Relaxed point defects in SeTeBe2 (I-42d)

Each is one defect in a periodic cell, named by the atoms that it adds and removes. Nearby atoms may have rearranged, and its site needn't be the most stable one. Unless it was free, the lattice is the bulk crystal's, which may come from another functional.

As in place of one Se atom (AsBe24Se11Te12, charge +1), loosely relaxed in r2SCAN:
48
Lattice="2.7061 -8.1182 -5.4054 2.7061 8.1182 -5.4054 8.1182 -2.7061 5.4054" pbc="T T T"
Se 5.405 -2.74 -8.094
Te 8.121 -0.026 -8.084
Se 5.387 2.76 -8.042
Be 4.022 -3.909 -6.761
Be 6.748 -1.534 -6.744
Be 4.043 1.486 -6.729
Te 5.398 -5.432 -5.442
Se 8.116 -2.713 -5.4
Te 5.439 0.003 -5.419
Se 8.137 2.693 -5.385
Be 12.351 -4.11 -4.054
Be 9.339 -1.361 -4.055
Be 3.943 -1.347 -4.079
Be 3.902 4.054 -4.051
Be 6.922 -4.051 -4.038
Be 6.924 1.351 -4.039
Be 4.168 -6.48 -3.74
Se 2.762 0.017 -2.76
Se 8.109 -5.424 -2.705
Te 5.418 -2.697 -2.701
Te 10.844 -2.723 -2.717
Se 8.135 -0.002 -2.705
Te 5.412 2.715 -2.704
Te 10.762 2.795 -2.62
Be 9.45 -9.665 -1.432
Be 9.469 -4.21 -1.359
Be 1.564 -1.153 -1.354
Be 6.777 -1.194 -1.35
Be 4.087 1.185 -1.371
Be 6.749 4.227 -1.368
Be 6.796 -6.603 -1.327
Be 4.109 -4.191 -1.308
Be 9.452 1.193 -1.322
As 10.647 5.059 -0.327
Te 8.164 -8.113 0.033
Se 10.816 -5.4 0.012
Te 2.73 -2.724 0.002
Te 8.126 -2.702 -0.008
Se 5.406 0 -0.013
Se 10.818 0.004 0.001
Te 8.069 2.695 -0.013
Be 6.587 -4.013 1.336
Be 4.194 -1.334 1.312
Be 9.616 -1.342 1.344
Be 9.659 -6.74 1.356
Be 6.588 1.344 1.356
Se 5.35 -2.678 2.653
Te 8.105 0 2.689

As in place of one Se atom (AsBe64Se31Te32, charge -1), relaxed in r2SCAN:
128
Lattice="0 -10.8242 -10.8107 -10.8242 0 -10.8107 10.8242 0 -10.8107" pbc="T T T"
As 0.001 -10.823 -32.426
Be -1.353 -9.316 -28.389
Se 2.704 -8.119 -27.023
Be -3.908 -9.468 -25.679
Be 1.502 -9.472 -25.678
Be -1.507 -6.766 -25.678
Te 0.002 -8.116 -24.319
Te 5.414 -8.119 -24.319
Se 2.706 -5.413 -24.323
Be -6.774 -9.621 -22.979
Be -1.351 -9.623 -22.977
Be 4.062 -9.624 -22.975
Be -4.059 -6.611 -22.976
Be 1.352 -6.608 -22.971
Be -1.354 -4.201 -22.977
Se -5.412 -10.822 -21.621
Te -8.114 -8.117 -21.618
Te -2.705 -8.121 -21.625
Te 2.704 -8.12 -21.622
Se -0.001 -5.41 -21.618
Se 5.412 -5.411 -21.614
Te -2.709 -2.708 -21.617
Be -9.664 -9.506 -20.309
Be -4.211 -9.473 -20.272
Be 1.204 -9.471 -20.269
Be 6.626 -9.47 -20.271
Be -6.615 -6.768 -20.281
Be -1.2 -6.765 -20.274
Be 4.212 -6.766 -20.269
Be -4.208 -4.057 -20.281
Be 1.203 -4.046 -20.268
Be -1.158 -1.318 -20.31
Te -8.116 -10.819 -18.915
Se -10.821 -8.111 -18.909
Se -5.408 -8.119 -18.918
Se 0.001 -8.119 -18.918
Se 5.412 -8.117 -18.917
Te -2.701 -5.413 -18.919
Te 2.71 -5.411 -18.917
Se -0.003 -2.713 -18.909
Te -2.706 -0.004 -18.915
Be -6.766 -9.329 -17.569
Be -1.349 -9.321 -17.562
Be 4.061 -9.314 -17.567
Be -9.479 -6.919 -17.572
Be -4.057 -6.915 -17.569
Be 1.359 -6.915 -17.569
Be 6.765 -6.915 -17.57
Be -6.767 -3.905 -17.569
Be -1.342 -3.905 -17.568
Be 4.061 -3.907 -17.568
Be -4.057 -1.496 -17.572
Be 1.355 -1.508 -17.581
Te 5.412 -10.822 -16.217
Se -2.706 -8.118 -16.216
Se 2.708 -8.115 -16.215
Se 8.115 -8.115 -16.216
Te -5.411 -5.408 -16.211
Te 0.005 -5.414 -16.215
Te 5.415 -5.409 -16.215
Te 10.821 -5.414 -16.217
Se -2.703 -2.703 -16.212
Se 2.708 -2.707 -16.215
Te 0.001 0 -16.218
Be -3.905 -9.482 -14.864
Be 1.508 -9.469 -14.854
Be -6.916 -6.767 -14.863
Be -1.493 -6.768 -14.862
Be 3.912 -6.763 -14.868
Be -9.331 -4.056 -14.863
Be -3.904 -4.056 -14.863
Be 1.508 -4.059 -14.867
Be 6.918 -4.059 -14.867
Be 3.909 -1.356 -14.868
Be -6.919 -1.341 -14.862
Be -1.501 -1.35 -14.868
Se -2.713 -10.823 -13.521
Te -0.003 -8.117 -13.509
Te 5.416 -8.115 -13.513
Se -2.704 -5.411 -13.511
Se 2.709 -5.411 -13.516
Se 8.117 -5.414 -13.515
Te -10.819 -2.704 -13.512
Te -5.41 -2.704 -13.51
Te 0.001 -2.705 -13.511
Te 5.412 -2.707 -13.515
Se -2.707 0.001 -13.512
Se 2.705 -0.001 -13.513
Be -4.056 -6.614 -12.15
Be 1.356 -6.622 -12.164
Be -6.766 -4.209 -12.152
Be -1.35 -4.214 -12.162
Be 4.061 -4.212 -12.168
Be -4.062 -1.2 -12.161
Be 1.354 -1.201 -12.164
Be 6.776 -1.203 -12.168
Be -1.314 -9.669 -12.125
Be -9.509 -1.155 -12.124
Te -2.706 -8.116 -10.817
Se 0 -5.411 -10.807
Se 5.411 -5.411 -10.813
Te -8.116 -2.709 -10.817
Te -2.703 -2.706 -10.811
Te 2.707 -2.704 -10.813
Se 0 0.001 -10.808
Se 5.412 0 -10.812
Be -1.201 -6.778 -9.458
Be -4.209 -4.06 -9.457
Be 1.201 -4.059 -9.462
Be -6.625 -1.354 -9.461
Be -1.203 -1.353 -9.459
Be 4.213 -1.35 -9.464
Te -2.703 -5.411 -8.105
Te 2.705 -5.409 -8.108
Se -5.412 -2.707 -8.108
Se -0.001 -2.705 -8.107
Se 5.408 -2.705 -8.109
Te -2.703 0.001 -8.103
Te 2.707 0.001 -8.104
Be -1.356 -3.907 -6.755
Be -4.059 -1.51 -6.76
Be 1.352 -1.502 -6.754
Se -2.707 -2.705 -5.405
Se 2.705 -2.703 -5.404
Te -5.41 -0.005 -5.406
Te 0.001 -0.001 -5.398
Be -1.507 -1.354 -4.043
Se 2.713 0 -2.709

As in place of one Se atom (AsBe64Se31Te32, atomic moments summing to 0.6 μB), relaxed in r2SCAN:
128
Lattice="0 -10.8242 -10.8107 -10.8242 0 -10.8107 10.8242 0 -10.8107" pbc="T T T"
Te -2.709 -10.817 -29.712
Se -0.011 -8.119 -29.706
Be -1.362 -9.317 -28.351
Te -5.409 -10.822 -27.021
Te -0.001 -10.822 -27.002
Te 5.41 -10.822 -27.021
Se -2.71 -8.113 -27.005
Se 2.708 -8.118 -27.017
Te -0.005 -5.413 -27.019
Be -3.913 -9.471 -25.663
Be 1.509 -9.469 -25.662
Be -1.508 -6.759 -25.661
Te -5.422 -8.121 -24.31
Te -0.001 -8.115 -24.315
Se -2.705 -5.406 -24.303
Se 2.706 -5.413 -24.319
Be -6.778 -9.639 -22.968
Be -1.352 -9.625 -22.967
Be 4.066 -9.619 -22.967
Be -4.061 -6.617 -22.966
Be 1.356 -6.613 -22.967
Be -1.336 -4.199 -22.965
Se 5.419 -10.816 -21.613
Te -8.153 -8.153 -21.618
Te -2.705 -8.119 -21.614
Te 2.712 -8.114 -21.613
Se -5.412 -5.412 -21.614
Se 0.007 -5.41 -21.611
Se 5.413 -5.412 -21.612
Be -4.218 -9.473 -20.271
Be 1.204 -9.467 -20.267
Be 6.622 -9.459 -20.265
Be -6.625 -6.775 -20.258
Be -1.197 -6.764 -20.268
Be 4.216 -6.764 -20.261
Be 1.212 -4.051 -20.265
Be -4.2 -4.047 -20.259
Be -9.674 -9.521 -20.209
Be -1.147 -1.298 -20.209
Se -5.42 -8.119 -18.916
Se 0.001 -8.117 -18.912
Se 5.414 -8.114 -18.905
Te -2.703 -5.404 -18.918
Te 2.709 -5.411 -18.912
Te 8.116 -5.413 -18.911
Se -5.404 -2.704 -18.915
Se 0.011 -2.704 -18.896
Se 5.41 -2.709 -18.907
Te 2.707 -0.008 -18.902
Be -6.768 -9.322 -17.557
Be -1.356 -9.32 -17.566
Be 4.061 -9.319 -17.563
Be -9.473 -6.918 -17.554
Be -4.06 -6.914 -17.565
Be 1.357 -6.915 -17.563
Be 6.765 -6.914 -17.555
Be -6.766 -3.907 -17.566
Be -1.35 -3.905 -17.555
Be 4.058 -3.908 -17.556
Be -4.057 -1.501 -17.554
Be 1.36 -1.506 -17.539
Te -0.003 -10.821 -16.208
Se -2.709 -8.113 -16.218
Se 2.71 -8.113 -16.21
Te -5.415 -5.411 -16.218
Te 0.004 -5.409 -16.208
Te 5.412 -5.41 -16.203
Se -8.116 -2.708 -16.217
Se -2.708 -2.707 -16.206
Se 2.709 -2.71 -16.193
Se 8.114 -2.709 -16.211
Be -3.91 -9.469 -14.868
Be 1.507 -9.47 -14.861
Be -6.916 -6.762 -14.855
Be -1.507 -6.761 -14.863
Be 3.904 -6.763 -14.854
Be -9.319 -4.061 -14.863
Be -3.91 -4.062 -14.856
Be 6.92 -4.058 -14.853
Be -6.913 -1.352 -14.868
Be -1.51 -1.354 -14.853
Be 3.913 -1.351 -14.854
Be 1.507 -4.064 -14.849
Se -2.72 -10.818 -13.532
Te -5.41 -8.115 -13.511
Te -0.009 -8.115 -13.52
Se -2.707 -5.409 -13.507
Se 2.704 -5.417 -13.492
Te -5.415 -2.711 -13.511
Te -0.002 -2.707 -13.505
Te 5.419 -2.704 -13.498
Se -2.71 0.001 -13.502
Se 2.71 0.001 -13.502
Be -1.347 -9.638 -12.15
Be -4.063 -6.609 -12.153
Be 1.336 -6.624 -12.154
Be -6.761 -4.215 -12.152
Be -1.356 -4.21 -12.155
Be 4.059 -4.207 -12.153
Be -9.474 -1.184 -12.152
Be -4.067 -1.204 -12.159
Be 1.351 -1.199 -12.157
Be 6.777 -1.184 -12.159
Te -2.713 -8.109 -10.815
Se -0.008 -5.413 -10.8
Te -8.113 -2.712 -10.816
Te -2.714 -2.707 -10.805
Te 2.704 -2.702 -10.801
Te 8.152 -2.669 -10.809
Se -5.419 -0.007 -10.802
Se 0 0 -10.799
Be -1.212 -6.773 -9.454
Be -4.215 -4.06 -9.451
Be 1.195 -4.058 -9.457
Be -6.622 -1.364 -9.455
Be -1.205 -1.357 -9.456
Be 4.219 -1.35 -9.459
Te 2.701 -5.417 -8.107
Se -0.001 -2.704 -8.1
Te -2.711 0 -8.107
Te 2.709 0 -8.107
Be -1.357 -3.907 -6.753
Be -4.062 -1.504 -6.752
Be 1.354 -1.501 -6.753
Be -1.509 -1.351 -4.049
Te 0.006 -2.708 -2.709
Se 2.719 -0.002 -2.722
As -0.002 -0.003 -0.065
